Be2AsN3 (Cmc21)

This crystal was modelled from Be2PN3 (Cmc21; itself a constructed crystal) by replacing P by As.

Method
VASP relaxed the cell in HSE06, with PBE PAW potentials (Be, N, As), a 520 eV cutoff, Gaussian smearing of 0.02 eV, 25% exact exchange screened at 0.2 1/Å, and energies, forces and stresses corrected to twice the k-points along each axis by r2SCAN's change. A copy was also relaxed with r2SCAN (VASP) and the machine-learned potential PET-OMat-S.

Computing times, on virtual CPUs of a shared Intel Xeon server
Method | k-points | One run
HSE06 (VASP) | 4×4×4 | not given
r2SCAN (VASP) | 6×6×5 | not given
GLLB-SC (GPAW) | 6×6×5 | 2.1 min on 2 CPUs
MVS (VASP) | 6×6×5 | not given
DD-RSH-CAM (VASP) | 3×3×3 | not given
HSE06+BSE (VASP) | 8×8×7 | not given
PET-OMat-S | n/a | under 1 s on 1 CPU
One run is the wall time to compute the 12-atom cell from scratch, at fixed geometry with those k-points, plus any analysis of its bands, orbitals and charges, which differs between methods. One run of DD-RSH-CAM (VASP) leaves out the run for its permittivity. Semilocal runs correct the energies, forces and stresses of HSE06 (VASP) for a coarse k-mesh, and a single run's time leaves them out. The time of a method with +BSE in its name includes its semilocal bands and screening, but not the run whose gap it borrows.

The HSE06 k-mesh is coarse, which can put its gap about 0.05 eV off.

Structure
The crystal is orthorhombic (Cmc21). Its primitive cell in POSCAR format:
Be2AsN3
1.0
4.3395 -2.4985 0
4.3395 2.4985 0
0 0 4.7191
Be N As
4 6 2
Direct
0.0115 0.3364 0.9989
0.9885 0.6636 0.4989
0.6636 0.9885 0.9989
0.3364 0.0115 0.4989
0.6676 0.3324 0.8756
0.3324 0.6676 0.3756
0.0086 0.3316 0.369
0.9914 0.6684 0.869
0.6684 0.9914 0.369
0.3316 0.0086 0.869
0.6846 0.3154 0.4869
0.3154 0.6846 0.9869

Properties
Property | HSE06 | r2SCAN | PET-OMat-S
Band gap (eV) | 5.13 | 4.18 | n/a
Formation energy (eV/atom) | −0.658 | −0.730 | −0.588
Volume per atom (Å³) | 8.53 | 8.63 | 8.81
Bulk modulus (GPa) | n/a | n/a | 186
Harmonic-mean electron mass (m_e) | n/a | 0.548 | n/a
Harmonic-mean hole mass (m_e) | n/a | 0.66 | n/a

In HSE06 the gap is indirect; the valence edge is mainly N p. In VASP, PBEsol gives a formation energy of −0.676 eV/atom (while in GPAW it gives −0.621 eV/atom). Excitons were added by the Bethe-Salpeter equation (HSE06+BSE, in VASP), on r2SCAN bands moved rigidly to the gap of HSE06. The equation's k-mesh and limited bands can put its refractive index 5% off, or 10% near the absorption edge. HSE06's gap is often 1 to 3 eV too narrow in a wide-gap crystal, and about 1 eV in a thin film, which puts the excitons too low by as much, and an index up to 15% too high. In HSE06+BSE, the mean refractive index at 589 nm is 2.24.

Stability
At 0 K, PET-OMat-S finds no imaginary vibration at the zone centre.